Relaxed surfaces of Zr8C2N (C2/m)

Miller indices refer to the conventional cell with roughly a = 10.5 Å, b = 7.8 Å, c = 5.0 Å, beta = 90.9°. A slab's termination, or an adsorbate's site, needn't be the most stable one. Unless it was free, the lattice is the bulk crystal's, which may come from another functional.

A (001) slab with H added as an adsorbate (4 C, 1 H, 2 N and 16 Zr atoms), relaxed in RPBE with the first 11 atoms held:
23
Lattice="6.5367 0 0 -1.8971 6.2553 0 0 0 22.5606" pbc="T T F"
Zr 5.104 1.062 6.169
C 3.301 2.4 6.298
Zr 1.87 0.665 6.354
Zr 4.546 4.273 6.354
Zr 1.464 3.763 6.577
N -1.869 6.234 7.462
Zr 0.143 1.908 8.684
Zr 2.855 5.565 8.684
Zr 3.329 2.379 8.826
Zr -0.393 5.14 8.814
C 1.432 3.786 8.853
C 3.365 2.353 11.218
Zr 1.475 3.753 11.228
Zr 5.198 0.996 11.261
Zr 1.949 0.563 11.381
Zr 4.666 4.229 11.38
N -1.763 6.156 12.54
Zr 3.332 2.378 13.478
Zr 0.275 1.817 13.757
C 1.49 3.743 13.77
Zr 2.98 5.466 13.757
Zr -0.322 5.086 13.921
H 6.531 0.005 15.036

A (001) slab with H added as an adsorbate (4 C, 1 H, 2 N and 16 Zr atoms), relaxed in RPBE with the first 11 atoms held:
23
Lattice="6.5367 0 0 -1.8971 6.2553 0 0 0 22.5606" pbc="T T F"
Zr 5.104 1.062 6.169
C 3.301 2.4 6.298
Zr 1.87 0.665 6.354
Zr 4.546 4.273 6.354
Zr 1.464 3.763 6.577
N -1.869 6.234 7.462
Zr 0.143 1.908 8.684
Zr 2.855 5.565 8.684
Zr 3.329 2.379 8.826
Zr -0.393 5.14 8.814
C 1.432 3.786 8.853
Zr 5.194 0.996 11.224
C 3.369 2.35 11.228
Zr 1.482 3.749 11.241
Zr 1.948 0.57 11.388
Zr 4.659 4.225 11.388
N -1.777 6.166 12.614
Zr 3.378 2.343 13.527
Zr 0.196 1.897 13.696
Zr 2.881 5.518 13.696
C 1.511 3.727 13.76
Zr -0.306 5.075 13.87
H 4.939 1.185 14.664

A (001) slab with OH added as an adsorbate (4 C, 1 H, 2 N, 1 O and 16 Zr atoms), relaxed in RPBE with the first 11 atoms held:
24
Lattice="6.5367 0 0 -1.8971 6.2553 0 0 0 22.5606" pbc="T T F"
Zr 5.104 1.062 6.169
C 3.301 2.4 6.298
Zr 1.87 0.665 6.354
Zr 4.546 4.273 6.354
Zr 1.464 3.763 6.577
N -1.869 6.234 7.462
Zr 0.143 1.908 8.684
Zr 2.855 5.565 8.684
Zr 3.329 2.379 8.826
Zr -0.393 5.14 8.814
C 1.432 3.786 8.853
C 3.366 2.352 11.204
Zr 1.477 3.753 11.224
Zr 5.195 0.996 11.268
Zr 1.946 0.556 11.401
Zr 4.672 4.233 11.401
N -1.766 6.158 12.554
Zr 3.345 2.367 13.452
Zr 0.273 1.843 13.758
C 1.505 3.732 13.751
Zr 2.956 5.46 13.759
Zr -0.283 5.058 13.929
O 0.003 0 15.162
H 6.465 0.054 16.127

A (001) slab with OH added as an adsorbate (4 C, 1 H, 2 N, 1 O and 16 Zr atoms), relaxed in RPBE with the first 11 atoms held:
24
Lattice="6.5367 0 0 -1.8971 6.2553 0 0 0 22.5606" pbc="T T F"
Zr 5.104 1.062 6.169
C 3.301 2.4 6.298
Zr 1.87 0.665 6.354
Zr 4.546 4.273 6.354
Zr 1.464 3.763 6.577
N -1.869 6.234 7.462
Zr 0.143 1.908 8.684
Zr 2.855 5.565 8.684
Zr 3.329 2.379 8.826
Zr -0.393 5.14 8.814
C 1.432 3.786 8.853
Zr 5.191 0.998 11.226
C 3.365 2.353 11.241
Zr 1.481 3.75 11.237
Zr 1.945 0.578 11.376
Zr 4.651 4.226 11.377
N -1.782 6.17 12.603
Zr 3.362 2.355 13.541
Zr 0.206 1.877 13.722
Zr 2.904 5.513 13.724
C 1.518 3.721 13.767
Zr -0.298 5.068 13.825
O 4.859 1.242 14.941
H 4.834 1.264 15.911

A (001) slab (4 C, 2 N and 16 Zr atoms), relaxed in RPBE with the first 11 atoms held:
22
Lattice="6.5367 0 0 -1.8971 6.2553 0 0 0 22.5606" pbc="T T F"
Zr 5.104 1.062 6.169
C 3.301 2.4 6.298
Zr 1.87 0.665 6.354
Zr 4.546 4.273 6.354
Zr 1.464 3.763 6.577
N -1.869 6.234 7.462
Zr 0.143 1.908 8.684
Zr 2.855 5.565 8.684
Zr 3.329 2.379 8.826
Zr -0.393 5.14 8.814
C 1.432 3.786 8.853
Zr 5.2 0.993 11.246
C 3.373 2.346 11.209
Zr 1.475 3.754 11.235
Zr 1.951 0.566 11.377
Zr 4.664 4.225 11.377
N -1.758 6.152 12.6
Zr 3.34 2.371 13.482
Zr 0.26 1.859 13.708
Zr 2.937 5.468 13.708
C 1.504 3.733 13.767
Zr -0.3 5.071 13.895

A (221) slab (8 C, 4 N and 32 Zr atoms), relaxed in r2SCAN:
44
Lattice="6.5018 0 0 -1.9989 11.7612 0 0 0 25.6256" pbc="T T F"
Zr 4.804 7.678 8.457
Zr 2.92 2.169 8.749
Zr -0.096 4.845 8.712
N 4.643 3.517 8.768
Zr 6.133 1.862 8.881
Zr 3.267 5.199 9.159
Zr 1.304 7.767 9.179
Zr -0.605 10.745 9.213
Zr 2.565 10.915 9.273
C 1.427 1.227 9.975
C -0.618 8.488 10.131
C 1.337 5.706 10.207
Zr 4.634 3.421 11.188
Zr 3.991 9.137 11.17
Zr 1.249 3.49 11.353
Zr -0.56 6.384 11.375
Zr 6.381 0.453 11.5
N 2.573 10.882 11.485
Zr 3.017 0.764 11.553
Zr 0.769 9.495 11.631
Zr 2.599 6.6 11.908
C -0.517 4.318 12.69
C 1.356 1.434 12.936
Zr 2.743 10.914 13.717
Zr 4.573 8.019 13.995
Zr 4.324 4.988 14.073
Zr 0.96 5.299 14.125
N 2.769 6.632 14.14
Zr 6.092 2.262 14.273
Zr -0.6 11.13 14.25
Zr 2.707 2.331 14.438
Zr 1.351 8.377 14.456
C 6.004 0.046 15.419
C -0.542 9.026 15.494
C -0.588 4.525 15.651
Zr 2.778 6.598 16.353
Zr -0.554 6.768 16.413
Zr 4.038 9.746 16.447
Zr 4.075 0.553 16.467
Zr 1.208 3.89 16.744
Zr 0.935 0.907 16.914
N 2.698 2.236 16.858
Zr 4.422 3.583 16.877
Zr 0.539 9.835 17.168

A (22-1) slab (8 C, 4 N and 32 Zr atoms), relaxed in r2SCAN with the first 19 atoms held:
44
Lattice="6.5018 0 0 1.8079 11.6863 0 0 0 25.742" pbc="T T F"
Zr 6.562 2.183 11.236
Zr 1.391 7.909 11.265
Zr 1.76 4.872 11.421
Zr 3.192 10.744 11.452
Zr 3.167 1.881 11.646
Zr 4.599 7.753 11.677
Zr 4.968 4.715 11.833
Zr 6.298 10.442 11.862
C 1.326 1.137 12.788
N 6.406 8.417 12.871
C 3.177 4.009 12.954
Zr 6.037 0.431 13.908
Zr 6.515 6.391 13.88
Zr 1.336 3.266 14.095
Zr 1.712 9.08 14.065
Zr 2.743 0.275 14.321
Zr 3.119 6.089 14.29
Zr 4.442 2.964 14.506
Zr 4.92 8.924 14.477
Zr 1.63 0.602 8.813
Zr 1.7 3.54 8.782
Zr 4.986 3.563 8.83
Zr 1.77 9.725 8.863
Zr 4.808 0.596 9.019
Zr 5.021 9.487 9.174
Zr 6.448 6.205 9.25
Zr 3.345 6.376 9.267
C 3.36 4.154 10.055
C 3.191 8.638 10.116
N 8.268 11.601 10.075
N 6.561 4.164 10.203
C 4.964 11.559 10.268
C 1.244 5.308 15.453
N 4.453 0.987 15.557
C 3.118 8.18 15.609
C 1.15 0.994 15.721
Zr 5.812 4.739 16.487
Zr 1.213 7.375 16.539
Zr 3.013 10.421 16.51
Zr 6.342 10.652 16.523
Zr 6.035 1.672 16.885
Zr 2.822 1.615 16.974
Zr 2.553 4.629 17.042
Zr 4.286 7.292 17.175

A (001) slab (6 C, 3 N and 24 Zr atoms), relaxed in r2SCAN:
33
Lattice="6.5018 0 0 -1.9034 6.217 0 0 0 27.4918" pbc="T T F"
Zr 5.064 1.063 7.425
Zr 1.841 0.662 7.6
C 3.27 2.39 7.56
Zr 4.504 4.263 7.6
Zr 1.434 3.748 7.825
N -1.88 6.199 8.702
Zr 0.13 1.894 9.93
Zr 2.826 5.538 9.93
Zr -0.405 5.109 10.049
Zr 3.296 2.371 10.055
C 1.408 3.768 10.092
Zr 5.113 1.027 12.467
C 3.324 2.35 12.495
Zr 1.478 3.716 12.503
Zr 1.903 0.6 12.562
Zr 4.582 4.222 12.562
N -1.808 6.146 13.746
Zr 0.207 1.854 14.93
Zr 2.886 5.476 14.93
Zr 3.312 2.36 14.989
C 1.465 3.725 14.996
Zr -0.324 5.049 15.025
Zr 5.194 0.967 17.442
C 3.381 2.308 17.4
Zr 1.494 3.704 17.437
Zr 1.964 0.537 17.562
Zr 4.66 4.182 17.562
N -1.736 6.093 18.789
Zr 3.355 2.327 19.667
Zr 0.285 1.813 19.892
C 1.519 3.685 19.931
Zr 2.948 5.413 19.892
Zr -0.275 5.012 20.067

A (51-1) slab (12 C, 6 N and 48 Zr atoms), relaxed in r2SCAN:
66
Lattice="9.1923 0 0 -2.0881 11.6395 0 0 0 26.192" pbc="T T F"
Zr 7.25 0.593 7.715
Zr 3.874 1.65 8.135
Zr 7.095 3.354 8.2
Zr 0.759 2.03 8.298
Zr 6.54 9.525 8.304
N -2.022 11.588 8.38
Zr 0.071 7.932 8.622
C 2.543 3.316 8.78
Zr 3.373 10.387 9.299
Zr -0.065 10.986 9.316
Zr 4.465 4.297 9.428
Zr 1.249 5.059 9.792
C 3.902 0.417 9.954
Zr 7.278 5.83 10.045
Zr 4.716 7.418 10.131
C 5.481 9.495 10.129
N 6.514 3.702 10.231
Zr 5.753 1.603 10.484
C -0.075 7.085 10.529
Zr 6.316 11.634 10.56
Zr 2.554 2.256 10.928
Zr 8.528 3.096 11.101
Zr 1.892 8.061 11.148
Zr -1.542 8.855 11.446
C 1.227 4.103 11.805
Zr 1.804 11.064 11.956
N 3.871 7.457 12.117
Zr 3.105 5.302 12.243
Zr 4.498 9.664 12.177
Zr 5.902 3.925 12.401
Zr -0.133 6.01 12.609
C 6.361 10.832 12.655
Zr 1.193 0.162 13.121
Zr 5.844 6.877 13.071
C 7.779 7.847 13.537
Zr 7.169 1.029 13.583
Zr 1.134 3.114 13.791
Zr 3.931 1.737 13.949
Zr 0.451 9.015 14.015
N 1.078 11.221 14.075
Zr 3.144 7.615 14.236
C 5.809 2.936 14.387
Zr 6.49 9.823 14.746
Zr 3.057 10.618 15.044
Zr 7.701 3.943 15.091
Zr 4.483 4.783 15.264
Zr 7.825 7.045 15.632
Zr 1.284 5.436 15.708
C 5.024 11.594 15.663
N 0.523 3.337 15.961
Zr 8.951 1.209 16.147
C -0.533 9.183 16.063
Zr 0.233 11.261 16.061
C 3.135 6.622 16.238
Zr 5.787 1.98 16.4
Zr 2.572 2.742 16.764
Zr 5.014 7.693 16.876
Zr 1.576 8.291 16.893
C 4.493 3.723 17.412
Zr 4.877 10.746 17.57
N 6.971 7.09 17.812
Zr 6.278 5.009 17.894
Zr -1.592 9.154 17.888
Zr -0.058 3.685 17.992
Zr 3.163 5.389 18.057
Zr -0.213 6.446 18.477

A (130) slab (20 C, 10 N and 80 Zr atoms), relaxed in r2SCAN:
110
Lattice="9.9402 0 0 0.1874 16.1505 0 0 0 27.5133" pbc="T T F"
Zr 1.281 2.006 7.848
Zr 6.257 1.824 8.061
Zr 1.313 9.686 8.261
Zr 6.29 9.683 8.257
C 6.276 3.869 8.5
C 1.315 4.004 8.487
Zr 3.772 3.937 8.691
Zr 8.747 3.934 8.693
Zr 3.956 11.604 8.801
Zr 8.92 11.617 8.806
N 1.255 0.189 8.887
Zr 1.436 14.249 8.923
Zr 6.404 14.317 8.857
C 3.748 6.139 9.001
C 8.674 6.136 9.007
Zr 1.299 6.101 9.119
Zr 6.273 6.056 9.09
Zr 3.617 0.487 9.257
Zr 8.859 0.5 9.258
Zr 3.781 8.313 9.384
Zr 8.737 8.31 9.394
N 0.143 10.089 9.955
N 5.127 10.094 9.956
Zr 6.446 11.838 10.611
Zr 1.476 11.792 10.667
Zr 1.257 3.549 10.775
Zr 6.227 3.536 10.788
C 1.469 14.027 11.02
Zr 3.957 14.035 11.024
Zr 8.896 14.038 11.025
C 6.439 14.082 10.959
Zr 3.914 5.632 11.225
Zr 8.869 5.619 11.233
Zr 1.265 0.131 11.336
Zr 6.226 0.179 11.306
Zr 1.279 8.576 11.301
Zr 6.252 8.576 11.3
C 3.717 0.202 11.408
C 8.742 0.198 11.41
Zr 3.934 10.673 11.797
Zr 8.883 10.67 11.791
Zr 3.737 2.407 11.864
Zr 8.707 2.405 11.855
N 0.057 4.096 12.557
N 5.032 4.104 12.557
Zr 1.348 5.86 13.125
Zr 6.323 5.86 13.142
Zr 1.422 13.756 13.225
Zr 6.381 13.776 13.193
C 1.359 8.069 13.492
C 6.339 8.07 13.496
Zr 3.847 8.118 13.559
Zr 8.814 8.123 13.554
Zr 4.024 15.87 13.652
Zr 8.987 15.863 13.654
Zr 1.196 2.578 13.861
Zr 6.173 2.585 13.859
Zr 1.373 10.331 13.955
Zr 6.346 10.326 13.96
C 3.861 10.38 14.021
C 8.821 10.379 14.017
Zr 3.798 4.693 14.288
Zr 8.779 4.672 14.32
Zr 3.872 12.588 14.388
Zr 8.837 12.588 14.372
N 0.188 14.344 14.957
N 5.163 14.353 14.956
Zr 1.483 16.041 15.65
Zr 1.286 7.775 15.717
Zr 6.277 7.778 15.722
Zr 6.453 16.044 15.658
C 1.316 2.096 16.105
C 6.231 2.1 16.103
Zr 8.747 2.119 16.208
Zr 3.768 2.168 16.177
Zr 3.941 9.873 16.213
Zr 8.908 9.872 16.214
Zr 1.306 12.816 16.289
Zr 6.291 12.829 16.281
Zr 1.263 4.414 16.489
C 3.75 4.422 16.493
Zr 6.264 4.41 16.488
C 8.721 4.366 16.554
Zr 3.963 14.9 16.738
Zr 8.933 14.912 16.726
Zr 3.744 6.657 16.846
Zr 8.714 6.611 16.902
N 5.077 8.359 17.558
N 10.034 8.355 17.558
Zr 1.439 10.136 18.13
Zr 6.423 10.139 18.119
Zr 1.415 1.811 18.256
Zr 6.114 1.798 18.256
Zr 3.921 12.348 18.394
Zr 8.887 12.393 18.423
C 1.472 12.31 18.512
C 6.486 12.312 18.506
N 3.777 2.109 18.627
Zr 3.784 4.199 18.59
Zr 8.756 4.131 18.656
Zr 1.264 6.845 18.713
Zr 6.241 6.832 18.707
Zr 1.448 14.512 18.823
Zr 6.413 14.514 18.82
C 3.905 14.444 19.026
C 8.884 14.579 19.013
Zr 3.907 8.762 19.253
Zr 8.87 8.765 19.257
Zr 8.716 0.474 19.453
Zr 3.751 0.293 19.665

A (100) slab (4 C, 2 N and 16 Zr atoms), relaxed in r2SCAN:
22
Lattice="4.9701 0 0 0 7.7328 0 0 0 23.8941" pbc="T T F"
Zr 3.739 0 7.571
C 1.259 3.866 8.167
Zr 1.226 1.657 8.292
Zr 3.775 3.866 8.333
Zr 1.226 6.076 8.292
N 4.959 0 9.288
Zr 3.792 1.618 10.393
Zr 3.792 6.115 10.393
Zr 1.258 3.866 10.516
C 3.731 3.866 10.526
Zr 1.294 0 11.142
Zr 3.739 3.866 12.752
C 1.302 0 13.369
Zr 3.774 0 13.378
Zr 1.24 2.249 13.501
Zr 1.24 5.484 13.501
N 0.074 3.866 14.606
Zr 1.258 0 15.561
Zr 3.806 2.21 15.602
Zr 3.806 5.523 15.602
C 3.773 0 15.727
Zr 1.294 3.866 16.323

A (112) slab (10 C, 5 N and 40 Zr atoms), relaxed in r2SCAN:
55
Lattice="6.5018 0 0 2.6473 13.4232 0 0 0 25.9288" pbc="T T F"
Zr 4.598 12.589 7.681
Zr 7.867 13.26 7.697
Zr 4.874 6.943 7.988
C 3.305 0.863 8.172
N 2.656 11.555 8.242
Zr 7.812 7.486 8.436
C 5.94 8.691 8.692
Zr 4.408 2.724 8.795
Zr 1.385 1.905 8.856
Zr 4.023 9.937 8.969
Zr 7.284 10.521 9.031
Zr 6.476 4.949 9.779
Zr 3.259 5.493 9.944
Zr 2.861 12.784 10.208
C 1.371 6.635 10.451
Zr 6 13.349 10.481
N 4.632 3.901 10.649
C 1.401 1.134 10.981
Zr 5.946 7.841 10.997
Zr 2.613 8.426 11.129
Zr 6.015 2.31 11.363
Zr 2.771 2.873 11.504
Zr 4.602 10.698 12.074
Zr 7.816 11.21 12.198
Zr 4.804 5.189 12.486
Zr 1.375 5.738 12.717
C 5.99 12.389 12.68
N 2.743 9.678 12.964
Zr 1.464 0.194 13.212
C 5.997 6.966 13.249
Zr 4.536 0.743 13.443
Zr 4.172 8.146 13.731
Zr 7.385 8.657 13.855
Zr 6.569 3.059 14.425
Zr 3.325 3.622 14.566
Zr 2.873 10.929 14.8
C 1.438 4.799 14.948
Zr 6.041 11.514 14.932
N 4.708 2.031 15.28
Zr 5.988 6.007 15.448
C 4.114 12.72 15.478
Zr 2.625 6.572 15.721
Zr 6.081 0.439 15.985
Zr 2.864 0.983 16.15
Zr 4.703 8.834 16.898
Zr 7.964 9.419 16.959
Zr 4.932 3.208 17.134
Zr 1.453 4.028 17.073
C 6.047 10.665 17.237
Zr 4.175 11.869 17.493
N 2.83 7.8 17.687
C 6.035 5.069 17.757
Zr 7.113 12.413 17.941
Zr 4.12 6.095 18.232
Zr 7.39 6.767 18.248

A (130) slab (10 C, 5 N and 40 Zr atoms), relaxed in r2SCAN with the first 19 atoms held:
55
Lattice="4.9701 0 0 0.1874 16.1505 0 0 0 27.0743" pbc="T T F"
Zr 3.79 0.654 11.384
Zr 3.797 8.37 11.627
N 0.125 10.15 12.066
Zr 1.423 11.93 12.505
Zr 1.242 3.495 12.749
C 1.439 14.093 13.039
Zr 3.911 14.134 13.049
Zr 3.853 5.575 13.262
Zr 1.305 8.725 13.374
Zr 1.247 0.166 13.587
C 3.719 0.206 13.597
Zr 3.915 10.804 13.887
Zr 3.734 2.369 14.13
N 0.062 4.149 14.569
Zr 1.361 5.93 15.008
Zr 1.367 13.645 15.252
C 1.376 8.092 15.541
Zr 3.848 8.133 15.551
Zr 3.978 15.724 15.764
Zr 1.332 7.837 7.619
Zr 1.325 15.693 7.817
C 1.355 9.897 8.031
Zr 3.823 9.946 8.223
Zr 3.787 1.482 8.35
Zr 1.303 4.257 8.452
C 3.778 12.15 8.546
Zr 1.348 12.081 8.659
Zr 3.802 6.565 8.901
Zr 3.81 14.329 9.006
N 5.141 16.142 9.525
Zr 1.332 1.738 10.096
Zr 1.291 9.511 10.303
C 1.324 3.945 10.551
Zr 3.795 3.942 10.551
Zr 3.932 11.594 10.767
Zr 1.338 14.675 10.85
Zr 1.312 6.17 11.019
C 3.791 6.205 11.072
Zr 1.228 2.704 15.853
C 3.835 10.345 16.073
Zr 1.365 10.379 16.06
Zr 3.884 4.793 16.371
Zr 3.822 12.549 16.54
N 0.197 14.281 17.107
Zr 1.526 16.084 17.61
Zr 1.352 7.604 17.674
Zr 3.814 2.155 17.93
N 3.855 7.821 17.971
C 1.366 2.096 18.069
Zr 3.862 9.937 18.136
Zr 1.372 12.779 18.281
Zr 1.338 4.266 18.421
C 3.805 4.3 18.633
Zr 4.026 14.728 18.817
Zr 3.826 6.27 19.323

A (31-1) slab (16 C, 8 N and 64 Zr atoms), relaxed in r2SCAN with the first 36 atoms held:
88
Lattice="9.1923 0 0 1.1982 16.2476 0 0 0 25.7604" pbc="T T F"
Zr 4.003 7.038 10.941
Zr 4.603 15.162 10.941
Zr 8.552 3.402 11.13
Zr 9.151 11.526 11.13
N 3.286 4.923 11.32
N 3.885 13.047 11.32
Zr 7.213 6.444 11.51
Zr 7.812 14.568 11.51
Zr 2.569 2.808 11.699
Zr 3.168 10.932 11.699
Zr 5.272 1.379 11.904
Zr 5.871 9.503 11.904
Zr 1.294 5.705 12.061
Zr 1.893 13.829 12.061
C 0.71 1.767 12.45
C 1.309 9.891 12.45
C 8.55 4.879 12.88
C 9.149 13.003 12.88
Zr 7.966 0.941 13.268
Zr 8.565 9.064 13.268
Zr 3.988 5.267 13.426
Zr 4.587 13.391 13.426
Zr 6.691 3.838 13.631
Zr 7.29 11.962 13.631
Zr 2.047 0.202 13.82
Zr 2.646 8.326 13.82
N 5.974 1.723 14.01
N 6.573 9.846 14.01
Zr 0.708 3.243 14.2
Zr 1.307 11.367 14.2
Zr 5.856 7.731 14.389
Zr 6.455 15.855 14.389
Zr 8.558 6.302 14.594
Zr 9.157 14.426 14.594
Zr 3.981 2.505 14.751
Zr 4.58 10.628 14.751
Zr 2.546 7.387 8.006
Zr 1.138 10.173 7.964
Zr 7.151 3.61 8.088
Zr 7.629 11.768 8.06
Zr 3.144 15.599 8.051
Zr 0.695 2.197 8.411
N 9.736 8.156 8.521
N 0.028 0.1 8.561
Zr 5.884 6.45 8.677
Zr 6.482 14.651 8.663
Zr 9.039 6.056 8.881
Zr 9.603 14.24 8.862
Zr 3.905 1.435 9.095
Zr 4.315 9.544 9.129
Zr 2.653 4.766 9.21
Zr 7.229 0.839 9.332
Zr 7.759 8.938 9.296
Zr 3.001 12.738 9.298
C 2.225 10.637 9.678
C 7.238 4.918 9.78
C 7.844 13.047 9.752
C 5.885 8.074 10.186
C 6.512 16.197 10.205
Zr 5.245 4.101 10.58
Zr 1.363 8.607 10.645
Zr 5.832 12.237 10.556
Zr 0.657 0.342 10.779
C 3.963 6.699 15.108
C 4.572 14.81 15.132
C 2.017 1.709 15.566
C 2.625 9.854 15.574
C 7.571 4.222 15.68
C 8.175 12.178 15.67
Zr 6.834 2.061 16.019
Zr 2.13 5.815 16.011
Zr 2.683 13.96 16.005
Zr 7.327 9.946 16.076
Zr 6.14 13.324 16.187
Zr 5.606 5.37 16.259
Zr 0.903 8.717 16.434
Zr 0.258 0.58 16.463
C 6.331 7.597 16.601
Zr 3.379 0.126 16.665
Zr 4.097 8.296 16.684
N 9.449 6.568 16.813
N 9.882 14.727 16.78
Zr 2.27 2.993 17.258
Zr 8.803 4.48 17.321
Zr 2.87 11.155 17.262
Zr 9.321 12.676 17.306
Zr 7.931 15.507 17.284
Zr 7.823 7.292 17.933

A (11-2) slab (10 C, 5 N and 40 Zr atoms), relaxed in r2SCAN:
55
Lattice="6.5018 0 0 -2.7428 13.3576 0 0 0 26.1686" pbc="T T F"
Zr 3.976 5.63 7.749
Zr 0.447 5.031 7.772
Zr 3.953 11.291 8.068
C 5.142 3.939 8.307
Zr 0.426 10.713 8.583
N -2.676 13.32 8.591
Zr -0.151 2.104 8.81
C -1.42 9.488 8.783
Zr 3.264 2.836 8.99
Zr 3.235 8.268 9.041
Zr -0.046 7.747 9.348
Zr -0.93 13.207 9.86
Zr 2.247 12.846 10.021
Zr 2.004 5.416 10.258
Zr 5.182 4.882 10.601
C 0.462 11.579 10.629
N 1.839 7.611 10.675
C 3.24 3.637 11.047
Zr -1.416 10.302 11.136
Zr 1.751 9.798 11.169
Zr 1.384 2.408 11.468
Zr 4.641 1.971 11.718
Zr 3.7 7.428 12.017
Zr 0.413 7.065 12.327
Zr 3.835 12.951 12.67
C 5.113 5.833 12.809
Zr 0.426 12.427 12.887
N -0.048 1.816 13.084
Zr 3.237 4.563 13.281
C -1.449 11.157 13.36
Zr -0.172 4.039 13.499
Zr 3.25 9.925 13.842
Zr -0.036 9.562 14.151
Zr 1.765 1.661 14.451
Zr 5.023 1.224 14.701
Zr 5.08 6.688 15.032
Zr 1.913 7.192 14.999
C 0.424 13.353 15.122
C 3.202 5.411 15.54
N 1.824 9.379 15.494
Zr -1.518 12.108 15.567
Zr 1.66 11.574 15.911
Zr 1.416 4.144 16.147
Zr 4.594 3.783 16.309
Zr 3.71 9.243 16.821
Zr 0.429 8.722 17.128
Zr 3.142 0.797 17.178
Zr 0.055 1.528 17.359
C -1.418 7.502 17.386
N -0.162 3.67 17.577
Zr 3.238 6.277 17.586
C -1.478 13.051 17.862
Zr -0.29 5.699 18.101
Zr -0.312 11.36 18.42
Zr 3.216 11.959 18.397

A (101) slab (10 C, 5 N and 40 Zr atoms), relaxed in r2SCAN:
55
Lattice="7.7328 0 0 0 11.6294 0 0 0 25.3439" pbc="T T F"
Zr 3.866 7.143 7.508
Zr 2.135 0.792 8.022
Zr 5.598 0.792 8.022
Zr 0 6.438 7.951
Zr 3.866 3.23 8.277
N 3.866 5.339 8.342
C 3.866 8.789 8.827
Zr 1.598 8.975 8.884
Zr 6.135 8.975 8.884
Zr 0 3.09 9.079
C 3.866 1.319 9.374
Zr 2.217 5.412 9.745
Zr 5.516 5.412 9.745
C 0 5.227 9.871
Zr 0 0.071 9.987
Zr 3.866 10.792 10.043
N 0 9.47 10.386
Zr 0 7.278 10.886
Zr 2.322 2.056 10.96
Zr 5.411 2.056 10.96
C 0 2.067 11.136
Zr 3.866 7.867 11.151
Zr 1.604 9.911 11.944
Zr 6.129 9.911 11.944
Zr 0 4.138 12.079
Zr 3.866 4.742 12.24
C 3.866 9.945 12.158
N 3.866 2.548 12.672
Zr 3.866 0.355 13.104
C 3.866 6.781 13.186
Zr 0 0.959 13.265
Zr 1.604 6.816 13.4
Zr 6.129 6.816 13.4
C 0 3.03 14.208
Zr 3.866 8.859 14.193
Zr 2.322 3.041 14.384
Zr 5.411 3.041 14.384
Zr 0 9.448 14.458
N 0 7.256 14.958
Zr 3.866 5.935 15.301
Zr 0 5.026 15.357
C 0 11.5 15.473
Zr 2.217 11.314 15.599
Zr 5.516 11.314 15.599
C 3.866 3.778 15.969
Zr 0 2.007 16.265
Zr 1.598 7.751 16.46
Zr 6.135 7.751 16.46
C 3.866 7.937 16.517
N 3.866 11.388 17.002
Zr 3.866 1.867 17.066
Zr 2.135 4.305 17.322
Zr 5.598 4.305 17.322
Zr 0 10.288 17.392
Zr 3.866 9.583 17.836

A (10-1) slab (10 C, 5 N and 40 Zr atoms), relaxed in r2SCAN:
55
Lattice="7.7328 0 0 0 11.5221 0 0 0 25.3206" pbc="T T F"
Zr 3.866 3.542 7.81
Zr 0 4.156 7.853
Zr 1.76 9.894 7.93
Zr 5.973 9.894 7.93
N 0 11.35 8.091
Zr 3.866 7.166 8.208
Zr 1.575 1.438 8.684
Zr 6.158 1.438 8.684
C 3.866 9.241 8.763
C 3.866 1.717 8.855
Zr 0 7.357 8.974
C 0 5.201 9.744
Zr 2.265 5.177 9.85
Zr 5.468 5.177 9.85
Zr 3.866 11.191 9.897
Zr 0 10.414 10.192
N 3.866 6.729 10.3
Zr 0 3.119 10.727
Zr 2.29 8.334 10.711
Zr 5.443 8.334 10.711
Zr 3.866 2.62 11.1
C 0 8.366 11.133
Zr 0 6.314 12.022
C 3.866 0.471 12.089
Zr 1.63 0.621 12.057
Zr 6.102 0.621 12.057
Zr 3.866 5.816 12.37
N 0 2.09 12.66
Zr 3.866 9.886 12.95
C 3.866 3.709 13.232
Zr 1.63 3.559 13.264
Zr 6.102 3.559 13.264
Zr 0 9.388 13.299
Zr 3.866 1.56 14.221
C 0 7.336 14.187
Zr 0 1.061 14.594
Zr 2.29 7.368 14.609
Zr 5.443 7.368 14.609
N 3.866 8.973 15.02
Zr 0 5.288 15.128
Zr 3.866 4.511 15.424
Zr 2.265 10.525 15.47
Zr 5.468 10.525 15.47
C 0 10.501 15.577
Zr 0 8.345 16.347
C 3.866 2.463 16.466
Zr 1.575 2.742 16.636
Zr 6.158 2.742 16.636
C 3.866 6.461 16.558
Zr 3.866 8.536 17.112
N 0 4.352 17.23
Zr 1.76 5.808 17.391
Zr 5.973 5.808 17.391
Zr 0 0.024 17.467
Zr 3.866 0.638 17.511
